Relaxed structures: Fm-3m NaF(100) on R-3 ZnPdF6(12-32)

6 cells of NaF(100) on 1 of ZnPdF6(12-32), with [03-1] along [2-201]; the film is strained by +1.2% and −4.2% in the plane and +0.8% along its normal. The learned potential PET-MAD placed the film on the substrate, for up to three pairs of terminations. DFT then relaxed up to 6 Å on each side of the interface, with the rest of the substrate held and the rest of the film rigid, and the same atoms of each slab alone.

The interface (120 F, 48 Na, 12 Pd and 12 Zn atoms), relaxed in r2SCAN+rVV10:
192
Lattice="7.2283 0 0 2.5923 8.3181 0 0 0 51.2" pbc="T T F"
F 2.356 7.28 6.703
F 2.709 4.639 6.772
F 7.507 5.689 7.402
Pd 2.137 5.933 7.964
F 6.149 8.084 8.132
F 3.198 2.372 8.347
Zn 5.901 6.197 8.353
F 3.997 6.15 8.538
F 1.118 0.745 8.821
F 8.702 7.311 9.223
F 1.877 4.564 9.345
Pd 2.911 0.956 9.516
Zn 6.593 0.812 9.695
F 6.836 2.773 9.847
F 6.596 5.484 9.977
F 4.706 1.132 10.188
F 4.452 3.932 10.392
F 5.262 7.721 10.731
F 2.248 2.135 10.863
Zn 2.581 4.089 11.126
Pd 6.204 4.038 11.177
F 7.277 0.411 11.483
F 2.956 6.026 11.45
F 7.965 4.205 11.924
F 7.722 7.116 11.948
F 5.844 2.607 12.392
F 5.543 5.34 12.422
Zn 5.85 7.316 12.646
Pd 9.483 7.301 12.705
F 3.624 0.929 13.005
F 3.275 3.635 12.98
F 4.014 7.511 13.429
F 1.171 2.014 13.505
F 6.197 0.278 13.93
F 1.91 5.89 13.955
Pd 2.933 2.227 14.242
Zn 6.547 2.227 14.242
F 6.548 6.882 14.53
F 6.897 4.175 14.555
F 4.695 2.44 14.98
F 4.444 5.26 15.056
F 2.591 0.818 15.505
F 2.242 3.525 15.48
Zn 2.592 5.473 15.793
Pd 6.206 5.473 15.793
F 7.229 1.81 16.081
F 2.943 7.422 16.106
F 7.969 5.686 16.53
F 5.125 0.189 16.606
F 5.515 6.771 17.031
F 5.865 4.065 17.056
Zn 3.273 0.402 17.344
Pd 6.888 0.402 17.344
F 3.275 5.057 17.631
F 3.624 2.351 17.657
F 1.422 0.615 18.081
F 1.171 3.436 18.157
F 6.197 1.7 18.581
F 9.138 7.312 18.606
Pd 2.933 3.649 18.894
Zn 6.547 3.649 18.894
F 6.897 5.598 19.207
F 6.548 8.304 19.182
F 4.695 3.862 19.631
F 4.444 6.683 19.708
F 2.242 4.947 20.132
F 2.591 2.241 20.157
Pd 6.199 6.899 20.425
Zn 2.602 6.888 20.489
F 0.307 0.536 20.823
F 7.213 3.225 20.757
F 7.957 7.086 21.172
F 5.13 1.646 21.317
F 5.799 5.456 21.617
F 5.507 8.203 21.65
Zn 3.264 1.844 22.015
Pd 6.889 1.849 22.058
F 3.217 6.46 22.331
F 3.558 3.79 22.412
F 1.423 2.061 22.772
F 8.364 4.836 23.046
F 6.255 3.155 23.337
F 6.581 0.502 23.392
Zn 6.461 5.116 23.418
Pd 2.93 5.076 23.693
F 6.912 6.964 23.746
F 3.971 1.414 23.8
F 4.737 5.243 24.338
F 4.384 8.115 24.294
F 2.64 3.779 25.011
F 2.331 6.386 24.988
Pd 6.172 8.259 24.997
Zn 0.054 0.04 25.204
F 5.321 0.137 25.769
F 5.781 6.822 26.144
F 2.93 1.201 26.225
F 7.418 0.772 26.936
Na 4.494 1.828 27.916
Na 7.595 3.159 28.085
Na 3.174 4.561 28.117
Na 2.078 0.314 28.178
F 5.418 3.775 28.164
F 8.22 5.235 28.207
Na 6.052 5.944 28.206
Na 8.89 7.295 28.167
F 3.816 6.636 28.303
F 2.439 2.501 28.36
F 6.831 8.059 28.408
F 1.847 0.413 30.527
F 4.763 1.786 30.539
F 7.545 3.141 30.471
Na 5.367 3.865 30.479
F 3.189 4.559 30.534
Na 8.23 5.244 30.49
F 6.035 5.942 30.541
Na 3.843 6.629 30.546
F 8.898 7.355 30.519
Na 2.546 2.484 30.557
Na 6.686 8.032 30.584
Na 6.91 1.098 30.692
Na 7.562 3.193 32.843
F 5.377 3.873 32.84
Na 3.186 4.569 32.839
F 8.219 5.259 32.831
Na 6.025 5.949 32.842
Na 1.891 0.406 32.862
F 6.919 1.103 32.892
Na 4.716 1.806 32.859
F 2.522 2.489 32.851
F 3.832 6.651 32.854
Na 8.868 7.329 32.857
F 6.675 8.036 32.859
F 1.885 0.41 35.157
Na 6.92 1.104 35.157
F 4.726 1.797 35.157
Na 2.533 2.49 35.157
F 7.568 3.183 35.157
Na 5.374 3.876 35.157
F 3.181 4.569 35.157
Na 8.216 5.263 35.157
F 6.022 5.956 35.157
Na 3.829 6.649 35.157
F 8.864 7.342 35.157
Na 6.67 8.035 35.157
Na 1.885 0.41 37.448
F 6.92 1.104 37.448
Na 4.726 1.797 37.448
F 2.533 2.49 37.448
Na 7.568 3.183 37.448
F 5.374 3.876 37.448
Na 3.181 4.569 37.448
F 8.216 5.263 37.448
Na 6.022 5.956 37.448
F 3.829 6.649 37.448
Na 8.864 7.342 37.448
F 6.67 8.035 37.448
F 1.885 0.41 39.739
Na 6.92 1.104 39.739
F 4.726 1.797 39.739
Na 2.533 2.49 39.739
F 7.568 3.183 39.739
Na 5.374 3.876 39.739
F 3.181 4.569 39.739
Na 8.216 5.263 39.739
F 6.022 5.956 39.739
Na 3.829 6.649 39.739
F 8.864 7.342 39.739
Na 6.67 8.035 39.739
Na 1.892 0.413 42.046
F 6.925 1.108 42.039
Na 4.733 1.799 42.046
F 2.538 2.495 42.039
Na 7.575 3.186 42.046
F 5.38 3.881 42.039
Na 3.188 4.572 42.046
F 8.222 5.267 42.039
Na 6.029 5.958 42.046
F 3.835 6.654 42.039
Na 8.871 7.345 42.046
F 6.676 8.04 42.039
Na 6.92 1.102 44.331
Na 2.534 2.488 44.331
Na 5.375 3.875 44.331
Na 8.216 5.261 44.331
Na 3.83 6.647 44.331
Na 6.671 8.034 44.331
F 1.886 0.41 44.37
F 4.727 1.797 44.37
F 7.569 3.183 44.37
F 3.182 4.569 44.37
F 6.023 5.956 44.37
F 8.865 7.342 44.37

The strained slab of Fm-3m NaF(100) alone (48 F and 48 Na atoms), relaxed in r2SCAN+rVV10:
96
Lattice="7.2283 0 0 2.5923 8.3181 0 0 0 30.24" pbc="T T F"
Na 1.846 0.471 7.08
F 6.881 1.164 7.064
Na 4.685 1.858 7.083
F 2.494 2.55 7.064
Na 7.528 3.244 7.079
F 5.335 3.937 7.065
Na 3.142 4.63 7.082
F 8.177 5.323 7.062
Na 5.984 6.016 7.077
F 3.79 6.709 7.063
Na 8.825 7.403 7.077
F 6.631 8.096 7.062
F 1.848 0.47 9.377
Na 6.882 1.163 9.371
F 4.689 1.856 9.377
Na 2.496 2.549 9.372
F 7.53 3.243 9.377
Na 5.335 3.936 9.375
F 3.143 4.629 9.377
Na 8.177 5.322 9.373
F 5.984 6.015 9.377
Na 3.791 6.708 9.373
F 8.826 7.402 9.376
Na 6.633 8.094 9.374
Na 1.849 0.471 11.681
F 6.883 1.164 11.679
Na 4.69 1.857 11.679
F 2.497 2.55 11.679
Na 7.532 3.243 11.677
F 5.337 3.937 11.679
Na 3.143 4.629 11.681
F 8.178 5.323 11.679
Na 5.984 6.016 11.679
F 3.791 6.709 11.68
Na 8.827 7.403 11.681
F 6.633 8.095 11.68
F 1.848 0.472 13.983
Na 6.883 1.165 13.983
F 4.689 1.859 13.983
Na 2.496 2.552 13.983
F 7.531 3.245 13.983
Na 5.337 3.938 13.983
F 3.144 4.631 13.983
Na 8.179 5.324 13.983
F 5.985 6.018 13.983
Na 3.792 6.711 13.983
F 8.827 7.404 13.983
Na 6.633 8.097 13.983
Na 1.848 0.472 16.274
F 6.883 1.165 16.274
Na 4.689 1.859 16.274
F 2.496 2.552 16.274
Na 7.531 3.245 16.274
F 5.337 3.938 16.274
Na 3.144 4.631 16.274
F 8.179 5.324 16.274
Na 5.985 6.018 16.274
F 3.792 6.711 16.274
Na 8.827 7.404 16.274
F 6.633 8.097 16.274
F 1.848 0.472 18.565
Na 6.883 1.165 18.565
F 4.689 1.859 18.565
Na 2.496 2.552 18.565
F 7.531 3.245 18.565
Na 5.337 3.938 18.565
F 3.144 4.631 18.565
Na 8.179 5.324 18.565
F 5.985 6.018 18.565
Na 3.792 6.711 18.565
F 8.827 7.404 18.565
Na 6.633 8.097 18.565
Na 1.855 0.475 20.871
F 6.888 1.17 20.864
Na 4.696 1.861 20.871
F 2.502 2.557 20.864
Na 7.538 3.247 20.871
F 5.343 3.943 20.864
Na 3.151 4.634 20.871
F 8.184 5.329 20.864
Na 5.992 6.02 20.871
F 3.798 6.716 20.864
Na 8.834 7.406 20.871
F 6.639 8.102 20.864
F 1.849 0.472 23.196
Na 6.883 1.164 23.156
F 4.69 1.858 23.196
Na 2.497 2.55 23.156
F 7.532 3.245 23.196
Na 5.338 3.937 23.156
F 3.145 4.631 23.196
Na 8.179 5.323 23.156
F 5.986 6.017 23.196
Na 3.793 6.709 23.156
F 8.828 7.404 23.196
Na 6.634 8.095 23.156
